Relaxed structures from a DFT study of the reaction Si-C + HF → Si-F + H-C of one molecule with one Si-C bond in amorphous SiBCN with 8% H (modelled as Si28B24N54C8H10)

They can include metastable forms, forms that only their symmetry keeps from distorting, and reference structures, such as a clean host or a free molecule. Many lattices were held, and may come from another functional. Learned potentials proposed many of the starting structures, and made any amorphous part.

A cell of the film with the gas or its products, at a minimum along the reaction's path (24 B, 8 C, 1 F, 11 H, 54 N and 28 Si atoms), relaxed in r2SCAN+rVV10:
126
Lattice="10.8446 0.0363 -0.2325 0.0377 11.1321 0.0623 -0.2344 0.0622 10.9848" pbc="T T T"
N 6.152 0.5 0.018
N 4.618 3.994 0.112
H 8.809 0.95 0.181
N 8.03 6.831 0.157
N 3.85 1.082 0.266
B 2.191 7.21 0.252
H 0.19 11.09 0.34
Si 3.354 2.827 0.415
N 8.333 1.782 0.535
C 7.372 4.048 0.542
N 3.629 7.624 0.497
H 0.201 7.781 0.633
B 5.842 4.517 0.867
N 1.161 8.042 0.854
C 1.667 11.076 1.155
B 6.238 8.986 1.287
Si 5.23 0.294 1.43
N 5.773 5.683 1.747
Si 7.295 6.669 1.678
N 5.072 9.75 1.739
Si 1.273 9.443 1.895
B 8.119 4.26 1.998
N 2.807 2.536 2.078
Si 3.949 8.425 2.076
Si 7.781 1.641 2.157
N 6.979 8.257 2.282
Si 2.003 1.026 2.508
N 8.627 0.273 2.619
N 6.08 1.168 2.597
N 8.265 5.606 2.56
N 8.392 3.131 2.89
H 2.726 5.232 2.946
N 2.656 9.138 2.871
H 8.11 10.593 2.934
N 0.032 9.664 3.076
Si 10.187 0.11 3.233
Si 4.935 5.7 3.249
N 3.537 4.764 3.347
N 0.489 1.396 3.351
N 4.465 7.333 3.353
Si 3.333 3.115 3.631
B 6.698 8.304 3.716
C 3.442 0.167 4.239
Si 5.344 0.889 4.18
Si 7.696 5.743 4.163
B 2.759 9.845 4.158
N 6.087 5.064 4.435
B 0.681 2.299 4.465
N 4.748 2.539 4.503
N 7.387 7.372 4.532
N 5.686 9.032 4.51
Si 8.799 3.296 4.61
B 4.642 8.056 4.619
N 2.064 2.665 4.763
Si 0.059 9.216 4.8
H 10.414 6.968 4.934
N 8.944 4.995 5.019
C 10.004 10.835 5.047
N 10.424 2.692 5.229
N 10.075 7.892 5.183
C 1.807 9.057 5.3
N 6.674 11.114 5.274
N 7.341 2.792 5.355
Si 5.824 3.625 5.357
H 6.969 7.386 5.462
B 6.08 9.831 5.631
Si 2.742 1.316 5.745
H 2.645 4.035 5.716
N 3.956 7.849 5.846
Si 8.396 10.825 5.836
B 2.506 7.824 6.025
H 7.428 2.124 6.108
B 9.089 7.942 6.206
N 1.39 0.345 6.302
Si 10.554 0.942 6.346
N 2.914 4.859 6.26
B 8.963 5.306 6.423
B 2.018 10.135 6.386
N 8.466 9.218 6.591
N 8.759 6.655 6.928
N 8.832 0.892 6.965
N 5.116 3.787 6.98
B 1.86 5.545 6.97
N 5.905 9.36 7.041
Si -0.138 3.487 7.232
N 2.134 6.971 7.211
N 9.132 4.103 7.251
B 3.915 4.603 7.258
Si 4.35 8.75 7.288
N 3.125 9.96 7.282
C 3.409 1.772 7.494
B 4.913 2.413 7.485
H 5.713 0.589 7.564
N 6.057 1.543 7.667
N 0.908 4.757 7.79
N 0.302 2.04 7.922
Si 7.433 9.282 7.912
Si 7.712 1.272 8.243
B 3.201 6.74 8.228
Si 3.27 0.09 8.311
B 8.197 6.628 8.25
B 8.375 4.021 8.473
Si 1.81 1.984 8.735
C 3.498 5.231 8.711
N 4.062 7.814 8.685
N 7.979 5.342 8.921
N 7.721 7.873 8.867
N 7.505 10.715 8.918
N 8.025 2.775 9.192
Si 1.85 4.795 9.346
N 4.641 10.885 9.319
N 2.017 0.421 9.461
B 4.434 5.014 9.95
Si 6.189 10.435 9.949
N 1.977 3.175 10.045
N 5.485 6.004 10.088
B 4.653 0.677 10.324
Si 4.714 7.591 10.264
B 7.341 7.921 10.254
Si 7.134 5.524 10.358
N 1.448 6.067 10.5
F 9.947 10.994 10.603
B 7.72 2.874 10.662
H 0.437 6.046 10.661
C 6.142 8.784 10.724
B 2.23 0.385 10.902

A cell of the film after the reaction (24 B, 8 C, 1 F, 11 H, 54 N and 28 Si atoms), relaxed in r2SCAN+rVV10:
126
Lattice="10.8446 0.0363 -0.2325 0.0377 11.1321 0.0623 -0.2344 0.0622 10.9848" pbc="T T T"
N 6.155 0.5 0.009
N 4.629 3.983 0.104
H 8.74 0.916 0.179
N 8.026 6.836 0.165
N 3.849 1.05 0.254
B 2.224 7.137 0.255
Si 3.36 2.826 0.418
N 8.334 1.779 0.535
C 7.378 4.053 0.548
N 3.643 7.611 0.469
H 0.255 7.664 0.459
F 10.377 9.719 0.482
H 0.596 0.533 0.734
N 1.17 7.912 0.833
B 5.84 4.527 0.869
C 1.552 0.08 1.063
B 6.207 8.984 1.282
Si 5.233 0.288 1.423
N 5.761 5.695 1.745
Si 7.284 6.684 1.681
Si 0.95 9.455 1.668
N 5.042 9.756 1.714
B 8.116 4.275 2.004
Si 3.853 8.468 2.031
N 2.832 2.539 2.08
Si 7.785 1.655 2.168
N 6.952 8.269 2.283
Si 2.058 1.022 2.596
N 6.079 1.181 2.578
N 8.246 5.62 2.57
N 8.634 0.308 2.662
N 2.53 9.231 2.701
H 8.178 10.553 2.761
N 8.397 3.144 2.89
H 2.688 5.272 2.967
N 0.025 9.7 3.139
Si 4.9 5.749 3.236
Si 10.19 0.128 3.278
N 3.511 4.803 3.341
N 4.394 7.382 3.325
N 0.496 1.413 3.37
Si 3.327 3.154 3.623
B 6.672 8.332 3.713
B 2.669 9.832 4.02
C 3.356 0.201 4.117
Si 5.336 0.907 4.151
Si 7.67 5.769 4.17
N 6.056 5.095 4.428
B 0.672 2.33 4.466
N 4.738 2.553 4.487
N 7.359 7.4 4.537
N 5.654 9.069 4.493
Si 8.792 3.318 4.612
B 4.612 8.087 4.594
N 2.059 2.7 4.759
Si 0.069 9.225 4.809
H 10.416 6.98 4.941
N 8.918 5.016 5.024
C 10.011 10.846 5.087
N 10.419 2.723 5.229
N 10.075 7.904 5.191
N 7.329 2.809 5.343
Si 5.813 3.646 5.341
C 1.831 9.04 5.258
N 6.647 11.136 5.276
H 6.943 7.419 5.469
B 6.065 9.848 5.627
Si 2.727 1.33 5.711
H 2.652 4.042 5.711
N 3.97 7.832 5.839
Si 8.387 10.841 5.84
B 2.521 7.817 6.007
H 7.407 2.143 6.099
N 2.925 4.869 6.249
B 9.091 7.955 6.211
N 1.403 0.34 6.287
B 2.05 10.13 6.339
Si 10.558 0.936 6.352
B 8.957 5.319 6.427
N 8.468 9.232 6.594
N 8.76 6.668 6.935
N 8.822 0.914 6.968
N 5.117 3.791 6.967
B 1.867 5.546 6.96
N 5.917 9.358 7.035
Si -0.139 3.488 7.218
B 3.923 4.612 7.247
N 2.136 6.972 7.203
N 3.152 9.961 7.244
N 9.135 4.112 7.252
Si 4.365 8.735 7.272
C 3.414 1.769 7.465
B 4.913 2.42 7.469
H 5.714 0.597 7.559
N 6.054 1.552 7.666
N 0.925 4.739 7.777
N 0.306 2.036 7.912
Si 7.442 9.287 7.915
Si 7.703 1.289 8.238
B 3.203 6.738 8.219
Si 3.285 0.086 8.281
B 8.209 6.639 8.26
B 8.383 4.033 8.477
Si 1.827 1.978 8.701
C 3.509 5.226 8.7
N 4.07 7.809 8.672
N 7.993 5.352 8.931
N 7.733 7.884 8.876
N 7.521 10.726 8.927
N 8.025 2.783 9.196
Si 1.87 4.764 9.331
N 4.652 10.89 9.298
N 2.025 0.413 9.44
B 4.445 5.006 9.939
Si 6.194 10.43 9.944
N 2.001 3.142 10.025
N 5.493 5.996 10.08
B 4.664 0.672 10.309
Si 4.72 7.585 10.254
B 7.351 7.931 10.263
Si 7.142 5.53 10.364
N 1.5 5.96 10.538
B 7.721 2.879 10.663
C 6.139 8.784 10.72
H 0.52 5.866 10.817
B 2.253 0.42 10.867

A cell of the film with the gas or its products, at a minimum along the reaction's path (24 B, 8 C, 1 F, 11 H, 54 N and 28 Si atoms), relaxed in r2SCAN+rVV10:
126
Lattice="11.104 -0.0794 -0.009 -0.0814 11.1302 0.3757 -0.0096 0.3697 10.8631" pbc="T T T"
Si 5.968 3.811 0.29
N 5.634 5.465 0.278
C 2.515 7.508 0.453
N 9.113 8.915 0.532
N 3.874 10.122 0.487
N 10.81 3.276 0.719
B 8.146 7.793 0.704
N 2.298 4.75 0.756
N 10.966 10.305 1.123
H 5.515 5.805 1.24
B 2.234 6.113 1.235
Si 5.766 8.31 1.242
B 9.493 10.12 1.259
C 2.169 1.693 1.352
Si 3.944 2.23 1.364
Si 1.344 3.375 1.397
B 4.846 10.782 1.398
Si 2.958 8.979 1.572
N 8.969 -0.003 1.749
N 4.648 0.773 1.841
Si 10.724 6.427 1.782
N 7.183 7.474 1.795
N 6.147 3.332 1.896
B 9.99 3.596 1.892
C 6.036 9.981 1.898
N 9.601 4.975 2.141
B 0.494 9.932 2.327
N 1.298 6.323 2.36
C 4.339 8.179 2.474
N 1.94 9.994 2.584
N 3.925 3.342 2.736
B 5.089 4.178 2.697
Si 2.104 0.514 2.81
N 9.953 7.464 2.808
B 6.998 2.792 2.935
Si 7.38 10.719 2.853
N 9.939 2.591 3.076
B 5.063 9.409 3.079
Si 10.053 0.097 3.229
N 1.183 3.367 3.214
B 8.505 5.041 3.176
N 5.278 5.437 3.161
B 0.214 2.297 3.308
B 9.617 8.746 3.342
N 0.499 0.94 3.456
N 10.672 9.665 3.451
Si 4.93 0.665 3.571
C 6.779 1.215 3.56
N 7.85 3.795 3.56
Si 7.354 7.421 3.582
Si 4.48 6.786 3.696
B 1.529 6.533 3.767
Si 2.786 2.929 3.925
C 8.183 9.024 3.89
N 3.218 1.19 4.046
B 9.87 6.575 3.955
N 8.464 6.144 4.136
N 4.913 10.081 4.377
Si 9.154 3.115 4.544
N 2.87 6.529 4.49
N 5.892 7.525 4.543
N 8.935 0.103 4.572
C 0.191 6.35 4.61
B 7.856 1.131 4.695
H 6.013 4.068 4.97
Si 0.671 4.566 5.146
B 8.127 9.961 5.07
N 2.357 3.868 5.303
Si 5.639 8.922 5.496
N 8.18 2.176 5.624
N 10.283 3.8 5.646
Si 2.91 5.408 5.832
N 5.995 3.565 5.866
H 0.814 9.172 6.12
N 7.099 9.742 6.098
B 7.37 3.188 6.282
Si 0.183 6.91 6.423
N 4.38 5.353 6.653
N 1.261 5.51 6.737
H 6.908 10.509 6.749
N 4.828 8.266 6.845
B 5.117 4.057 6.856
N 0.775 8.5 6.888
N 9.851 6.206 7.12
H 7.895 8.947 7.125
Si 9.694 4.486 7.194
N 8.03 3.99 7.341
H 9.049 6.82 7.258
H 4.169 8.86 7.355
Si 4.924 6.702 7.61
H 4.603 0.997 7.82
F 8.504 8.535 7.806
B 1.088 4.809 8.067
N 5.39 3.498 8.19
N 10.929 4.077 8.421
Si 6.825 4.46 8.523
N 6.35 6.172 8.46
Si 1.208 8.917 8.538
N 4.311 1.222 8.773
N 2.307 5.054 8.793
B 2.477 6.479 8.84
N 3.76 7.025 8.829
N 2.854 9.615 8.979
B 4.705 2.58 9.14
N 1.287 7.292 9.124
H 9.404 1.379 9.597
N 10.421 1.457 9.624
H 8.483 7.619 9.566
N -0.037 9.656 9.589
N 1.818 0.625 9.905
Si 11.046 3.07 9.875
Si 3.755 8.336 9.943
Si 3.21 11.075 9.86
N 1.638 3.024 10.061
N 7.311 3.943 10.086
Si 6.365 6.908 10.059
Si 2.839 4.254 10.179
N 7.997 7.314 10.411
N 5.438 8.377 10.397
Si 0.164 11.215 10.355
C 4.408 3.291 10.548
H 8.129 4.427 10.469
B 1.16 7.563 10.54
B 10.328 8.775 10.646
B 1.92 1.788 10.748
N 10.918 7.527 11.094

A cell of the film with the gas or its products, at a minimum along the reaction's path (24 B, 8 C, 1 F, 11 H, 54 N and 28 Si atoms), relaxed in r2SCAN+rVV10:
126
Lattice="11.104 -0.0794 -0.009 -0.0814 11.1302 0.3757 -0.0096 0.3697 10.8631" pbc="T T T"
Si 5.912 3.863 0.306
N 5.586 5.515 0.296
N 10.954 7.154 0.274
C 2.55 7.495 0.529
N 9.12 8.888 0.527
N 3.865 10.15 0.56
N 10.773 3.216 0.714
B 8.166 7.778 0.743
N 2.254 4.737 0.762
N 10.912 10.348 1.107
H 5.455 5.855 1.256
B 2.239 6.09 1.286
Si 5.783 8.37 1.299
B 9.456 10.085 1.26
C 2.15 1.678 1.357
Si 3.9 2.278 1.398
Si 1.306 3.347 1.391
B 4.785 10.819 1.471
Si 2.947 8.989 1.625
Si 10.745 6.392 1.804
N 4.618 0.829 1.887
N 6.082 3.406 1.911
B 9.962 3.567 1.883
N 7.202 7.551 1.853
C 6.022 10.051 1.977
N 9.595 4.952 2.119
N 8.798 11.084 2.14
Si 7.281 0.077 2.263
B 0.446 9.958 2.298
N 1.302 6.291 2.405
C 4.353 8.241 2.525
N 1.886 10.003 2.593
B 5.026 4.238 2.724
Si 2.036 0.527 2.831
N 3.873 3.387 2.777
N 9.982 7.425 2.826
B 6.918 2.888 2.958
N 9.886 2.576 3.083
B 8.507 5.025 3.148
Si 9.986 0.093 3.237
N 1.143 3.335 3.17
N 5.247 5.494 3.186
B 5.045 9.474 3.16
B 0.168 2.296 3.315
N 10.607 9.685 3.4
N 0.432 0.932 3.478
B 9.695 8.64 3.487
Si 4.816 0.713 3.628
C 6.68 1.353 3.555
N 7.828 3.808 3.56
Si 7.343 7.388 3.628
Si 4.453 6.838 3.747
B 1.504 6.524 3.814
Si 2.698 2.984 3.941
B 9.867 6.53 3.971
N 3.137 1.234 4.074
N 8.455 6.092 4.117
C 8.384 8.728 4.311
N 4.819 10.137 4.434
N 8.796 0.113 4.485
N 2.848 6.564 4.527
Si 9.12 3.121 4.563
N 5.879 7.582 4.577
B 7.768 1.161 4.677
C 0.161 6.338 4.654
H 5.97 4.059 5.002
B 8.063 9.975 5.122
H 8.522 8.104 5.205
N 2.277 3.921 5.317
Si 0.602 4.648 5.31
N 8.125 2.171 5.628
Si 5.602 8.975 5.556
N 10.23 3.787 5.692
N 5.956 3.567 5.903
Si 2.852 5.457 5.884
N 6.995 9.864 6.08
F 10.113 8.336 6.155
H 1.228 9.122 6.234
B 7.332 3.183 6.315
Si 0.033 7.118 6.437
N 4.348 5.374 6.679
N 1.193 5.554 6.786
B 5.079 4.078 6.889
N 4.792 8.28 6.885
H 6.917 10.499 6.87
N 1.244 8.399 6.957
H 8.916 6.665 7.05
N 9.795 6.182 7.227
Si 9.664 4.472 7.254
N 7.996 3.966 7.382
H 4.094 8.843 7.379
Si 4.909 6.718 7.639
H 4.621 0.995 7.881
B 1.059 4.844 8.089
N 5.357 3.528 8.228
N 10.912 4.075 8.453
N 6.359 6.202 8.479
Si 6.801 4.476 8.553
Si 1.328 8.883 8.59
N 4.321 1.23 8.829
N 2.302 5.049 8.795
B 2.495 6.468 8.889
N 3.788 7.005 8.905
N 2.923 9.604 9.073
B 4.686 2.6 9.178
N 1.323 7.27 9.216
H 9.422 1.356 9.355
N 10.416 1.436 9.558
N -0.009 9.624 9.591
H 8.6 7.411 9.666
N 1.811 0.601 9.925
Si 11.029 3.046 9.867
Si 3.225 11.078 9.918
Si 3.788 8.321 10.01
N 1.621 3.004 10.064
N 7.27 3.973 10.127
Si 6.362 6.932 10.088
Si 2.803 4.25 10.187
Si 0.15 11.201 10.327
H 8.088 4.455 10.513
N 8.005 7.254 10.48
N 5.475 8.424 10.454
C 4.375 3.316 10.578
B 1.195 7.544 10.609
B 10.359 8.755 10.655
B 1.908 1.773 10.755

A cell of the film after the reaction (24 B, 8 C, 1 F, 11 H, 54 N and 28 Si atoms), relaxed in r2SCAN+rVV10:
126
Lattice="11.104 -0.0794 -0.009 -0.0814 11.1302 0.3757 -0.0096 0.3697 10.8631" pbc="T T T"
Si 5.929 3.823 0.324
N 5.62 5.482 0.312
N 10.889 7.192 0.288
C 2.482 7.518 0.513
N 3.826 10.147 0.54
N 9.081 8.96 0.564
B 8.11 7.842 0.718
N 10.773 3.305 0.751
N 2.268 4.757 0.771
N 10.939 10.344 1.148
B 2.193 6.11 1.246
H 5.504 5.824 1.274
Si 5.722 8.35 1.262
B 9.464 10.174 1.291
C 2.142 1.697 1.376
Si 3.913 2.258 1.413
Si 1.314 3.373 1.415
B 4.8 10.815 1.442
Si 2.922 9.004 1.62
N 8.939 0.055 1.771
Si 10.639 6.443 1.815
N 7.138 7.503 1.792
N 4.605 0.798 1.896
N 6.091 3.328 1.928
B 9.955 3.623 1.928
C 5.992 10.017 1.915
N 9.54 5.003 2.168
N 1.231 6.286 2.377
B 0.454 9.963 2.353
C 4.307 8.203 2.509
N 1.898 10.011 2.631
B 5.051 4.195 2.73
N 3.878 3.376 2.788
Si 2.07 0.537 2.852
N 9.896 7.496 2.853
Si 7.353 10.722 2.874
B 6.952 2.786 2.967
N 9.911 2.635 3.112
B 5.029 9.437 3.115
N 1.163 3.378 3.216
B 8.425 5.06 3.19
N 5.257 5.459 3.171
Si 10.018 0.12 3.271
B 0.185 2.328 3.34
B 9.542 8.799 3.352
N 0.462 0.968 3.494
N 10.624 9.688 3.461
Si 4.906 0.68 3.621
C 6.758 1.223 3.596
N 7.796 3.807 3.579
Si 7.29 7.479 3.584
B 1.593 6.406 3.724
Si 4.471 6.806 3.716
C 8.088 9.111 3.841
Si 2.731 2.957 3.97
B 9.74 6.624 3.992
N 3.179 1.218 4.092
N 8.363 6.171 4.144
H 0.596 7.378 4.429
N 4.882 10.094 4.413
N 2.834 6.494 4.499
N 8.924 0.106 4.625
Si 9.106 3.147 4.566
N 5.848 7.544 4.575
B 7.835 1.118 4.74
C 0.067 6.402 4.674
H 5.977 4.062 5.002
B 8.106 9.95 5.118
Si 0.63 4.646 5.303
N 2.277 3.904 5.361
Si 5.638 8.946 5.548
N 8.159 2.193 5.649
N 10.209 3.902 5.663
F 9.831 8.133 5.788
N 5.955 3.572 5.904
Si 2.846 5.439 5.914
N 7.089 9.722 6.108
B 7.331 3.181 6.318
H 0.668 9.295 6.327
Si 10.969 7.055 6.478
N 4.339 5.375 6.686
N 1.153 5.592 6.78
B 5.075 4.072 6.889
N 4.793 8.282 6.882
N 0.857 8.533 6.981
H 7.104 10.184 7.013
H 8.801 6.633 7.056
Si 9.633 4.484 7.272
N 9.694 6.201 7.299
N 7.978 3.971 7.389
H 4.118 8.871 7.374
Si 4.89 6.726 7.647
H 4.605 0.994 7.873
B 1.028 4.856 8.091
N 5.339 3.52 8.226
N 10.89 4.084 8.456
N 6.324 6.191 8.489
Si 6.779 4.468 8.561
Si 1.218 8.927 8.614
N 4.296 1.228 8.818
N 2.263 5.068 8.804
B 2.439 6.491 8.882
N 3.726 7.03 8.874
N 2.841 9.621 9.047
B 4.67 2.591 9.178
N 1.257 7.297 9.199
H 8.539 7.537 9.602
N -0.065 9.675 9.629
H 9.364 1.401 9.71
N 10.381 1.479 9.661
N 1.788 0.649 9.911
Si 11.01 3.089 9.912
Si 3.186 11.089 9.906
Si 3.723 8.34 9.989
N 1.6 3.042 10.096
N 7.27 3.948 10.12
Si 6.337 6.928 10.09
Si 2.805 4.265 10.191
N 7.971 7.35 10.428
N 5.405 8.395 10.424
Si 0.135 11.243 10.381
H 8.094 4.423 10.501
C 4.369 3.31 10.582
B 1.125 7.573 10.603
B 10.304 8.815 10.695
B 1.893 1.801 10.773

A cell of the film with the gas or its products, at a minimum along the reaction's path (24 B, 8 C, 1 F, 11 H, 54 N and 28 Si atoms), relaxed in r2SCAN+rVV10:
126
Lattice="10.8707 -0.2289 -0.0519 -0.2231 10.5665 0.1916 -0.0563 0.1841 11.2328" pbc="T T T"
H 8.912 4.318 0.066
N 10.814 0.044 0.342
Si 4.959 7.148 0.44
N 2.231 1.103 0.64
N 3.278 4.358 0.629
H 2.537 3.676 0.728
Si 8.469 2.183 0.768
N 9.2 3.725 0.846
B 0.842 1.26 0.977
N 6.653 7.42 0.978
N 8.683 8.946 1.042
B 9.351 10.268 1.16
Si 5.665 3.038 1.517
N 3.83 6.864 1.636
N 8.994 0.793 1.681
N 6.963 2.005 1.652
N 4.154 10.172 1.693
Si 3.263 0.879 1.98
N 0.568 2.167 2.037
Si 3.908 5.166 2.043
B 9.302 4.319 2.167
Si 7.073 6.003 2.197
Si 7.546 8.51 2.304
N 4.336 2.22 2.513
C 5.765 4.664 2.467
N 8.669 5.526 2.542
Si 7.636 0.886 2.732
N 6.731 9.867 2.901
B 0.471 3.215 3.022
B 0.612 1.15 3.128
Si 5.03 9.708 3.113
N 10.044 3.603 3.184
Si 3.174 7.213 3.168
H 0.879 7.59 3.275
C 2.035 0.549 3.419
N 2.805 5.456 3.371
N 1.752 8.079 3.487
C 7.358 7.248 3.603
N 4.526 8.205 3.782
N 10.463 0.955 4.082
B 8.506 6.129 4.085
N 5.104 0.21 4.22
N 7.9 1.829 4.168
Si 4.744 1.856 4.214
B 2.307 1.911 4.318
Si 9.495 2.439 4.301
C 1.479 3.208 4.282
B 2.482 4.439 4.438
Si 6.231 4.511 4.427
Si 5.824 7.406 4.545
Si 1.554 9.463 4.472
N 9.734 6.662 4.842
N 5.255 5.871 4.928
N 7.828 5.012 4.962
H 10.381 5.88 4.976
N -0.067 9.536 5.131
B 0.073 0.383 5.265
N 3.378 1.817 5.301
C 5.773 2.904 5.296
H 4.569 10.301 5.256
B 7.14 2.023 5.428
N 3.278 4.538 5.609
B 0.641 2.624 5.68
B 4.041 5.784 5.672
N 10.171 2.92 5.835
Si 10.158 7.952 5.905
N 2.512 9.433 5.913
N 6.071 8.16 6.231
Si 2.762 0.526 6.295
H 6 9.193 6.264
C 0.937 1.171 6.394
B 7.923 5.161 6.436
Si 4.288 3.476 6.505
N 7.843 1.516 6.578
B 7.507 7.727 6.597
N 8.636 8.595 6.711
C 3.665 6.8 6.756
N 0.661 7.594 6.929
Si 2.354 8.062 7.01
Si 9.096 2.596 7.112
B 4.971 7.508 7.114
N 7.55 6.413 7.16
N 8.125 4.026 7.331
H 0.495 6.692 7.382
N 5.203 4.706 7.454
F 5.999 10.492 7.454
N 3.781 0.291 7.629
B 7.108 0.962 7.789
N 3.509 2.83 7.942
B 4.256 5.734 8.092
Si 0.318 0.805 8.162
Si 6.598 3.973 8.159
Si 8.599 9.291 8.351
Si 4.527 1.558 8.542
N 9.957 1.825 8.489
N 5.166 7.203 8.547
C 6.252 2.152 8.61
N 2.888 8.643 8.623
N 8.102 0.184 8.678
N 10.224 9.613 8.658
B 2.654 10.116 8.713
Si 6.949 6.691 8.796
H 0.021 9.085 8.821
B 2.918 3.725 8.924
N 1.758 0.347 9.12
N 3.369 5.094 9.215
B 8.802 1.296 9.272
B 4.1 8.164 9.266
N 6.924 5.132 9.499
N 7.781 8.083 9.463
N 2.027 3.026 9.806
N 4.153 0.934 10.146
B 6.704 2.467 10.077
Si 2.481 1.412 10.236
N 8.072 2.048 10.349
H 1.487 3.572 10.467
B 5.974 4.814 10.532
B 3.717 5.14 10.629
N 4.394 8.579 10.614
N 5.894 3.437 10.978
N 5.007 5.817 10.954
Si 7.412 8.765 11.036
H 7.074 0.405 11.109
N 6.334 10.112 11.136
Si 4.639 10.209 11.248
H 0.111 10.338 11.211

A cell of the film after the reaction (24 B, 8 C, 1 F, 11 H, 54 N and 28 Si atoms), relaxed in r2SCAN+rVV10:
126
Lattice="10.8707 -0.2289 -0.0519 -0.2231 10.5665 0.1916 -0.0563 0.1841 11.2328" pbc="T T T"
H 9.003 4.244 0.043
N 10.812 -0.015 0.302
Si 4.966 7.104 0.423
N 2.234 0.938 0.652
N 3.293 4.314 0.656
Si 8.555 2.134 0.831
H 2.54 3.652 0.776
N 9.288 3.676 0.842
N 6.67 7.369 0.939
B 0.858 1.162 0.971
N 8.691 8.883 1.014
B 9.368 10.193 1.138
Si 5.726 3.013 1.549
N 3.841 6.838 1.629
N 9.039 0.705 1.694
N 4.188 10.114 1.708
N 7.055 2.019 1.754
Si 3.299 0.816 1.967
N 0.63 2.103 2.024
Si 3.941 5.144 2.033
Si 7.121 5.989 2.139
B 9.341 4.281 2.159
Si 7.56 8.449 2.288
C 5.81 4.687 2.379
N 4.359 2.179 2.482
N 8.711 5.495 2.511
Si 7.679 0.777 2.73
N 6.738 9.796 2.865
B 0.486 3.147 3.006
B 0.718 1.093 3.119
Si 5.048 9.653 3.136
N 10.046 3.517 3.175
Si 3.21 7.172 3.177
H 0.901 7.548 3.283
C 2.123 0.501 3.44
N 2.849 5.403 3.375
N 1.78 8.028 3.487
C 7.36 7.197 3.587
N 4.543 8.158 3.8
N 10.579 0.89 4.068
B 8.545 6.127 4.065
N 5.172 0.211 4.214
N 8.064 1.531 4.214
Si 4.764 1.838 4.167
Si 6.334 4.57 4.243
B 2.335 1.877 4.332
Si 9.561 2.313 4.278
C 1.488 3.164 4.278
B 2.49 4.391 4.427
Si 1.605 9.403 4.481
Si 5.836 7.375 4.62
N 9.785 6.656 4.787
C 6.039 2.907 4.882
N 7.885 5.017 4.935
N 5.268 5.781 4.891
H 10.417 5.865 4.936
N -0.018 9.485 5.137
B 0.146 0.32 5.267
N 3.402 1.819 5.324
B 7.207 1.927 5.3
H 5.001 10.314 5.316
N 3.264 4.459 5.622
B 0.651 2.54 5.688
B 4.088 5.68 5.685
N 10.157 2.798 5.836
H 5.737 3.41 5.797
Si 10.169 7.91 5.9
N 2.551 9.361 5.924
N 6.058 8.05 6.249
Si 2.836 0.431 6.309
C 0.986 1.107 6.412
B 7.917 5.124 6.416
N 7.701 1.44 6.591
B 7.458 7.681 6.584
Si 3.953 3.338 6.702
C 3.676 6.715 6.746
N 8.629 8.537 6.677
F 5.086 1.981 6.81
N 0.66 7.55 6.941
Si 2.371 7.976 7.006
Si 9.057 2.516 7.098
B 5.005 7.469 7.066
N 7.593 6.352 7.178
N 8.05 3.93 7.273
H 0.478 6.664 7.419
N 5.095 4.532 7.474
N 3.827 0.189 7.695
B 7.173 1.151 7.917
B 4.204 5.679 8.093
Si 0.322 0.738 8.166
N 3.296 2.745 8.154
Si 6.557 3.92 8.184
Si 8.552 9.252 8.285
N 9.913 1.726 8.472
N 5.141 7.094 8.534
N 7.991 0.154 8.62
Si 4.53 1.53 8.564
N 2.875 8.547 8.632
N 10.163 9.585 8.661
B 2.65 10.018 8.736
C 6.281 2.144 8.782
Si 6.931 6.641 8.778
H -0.069 9.029 8.825
N 1.753 0.269 9.128
B 2.746 3.693 9.1
B 8.774 1.232 9.306
N 3.283 5.053 9.265
B 4.105 8.081 9.252
N 7.739 8.07 9.428
N 6.916 5.08 9.49
N 1.878 2.976 9.984
N 4.15 0.909 10.181
B 6.768 2.431 10.197
Si 2.465 1.35 10.251
N 8.13 1.964 10.429
B 5.981 4.772 10.546
N 4.423 8.537 10.59
H 1.341 3.446 10.705
B 3.696 5.105 10.652
N 4.999 5.769 10.938
N 5.962 3.41 11.045
Si 7.403 8.722 11.019
N 6.342 10.081 11.139
H 7.082 0.351 11.197
H 0.113 10.282 11.171
Si 4.643 10.167 11.25
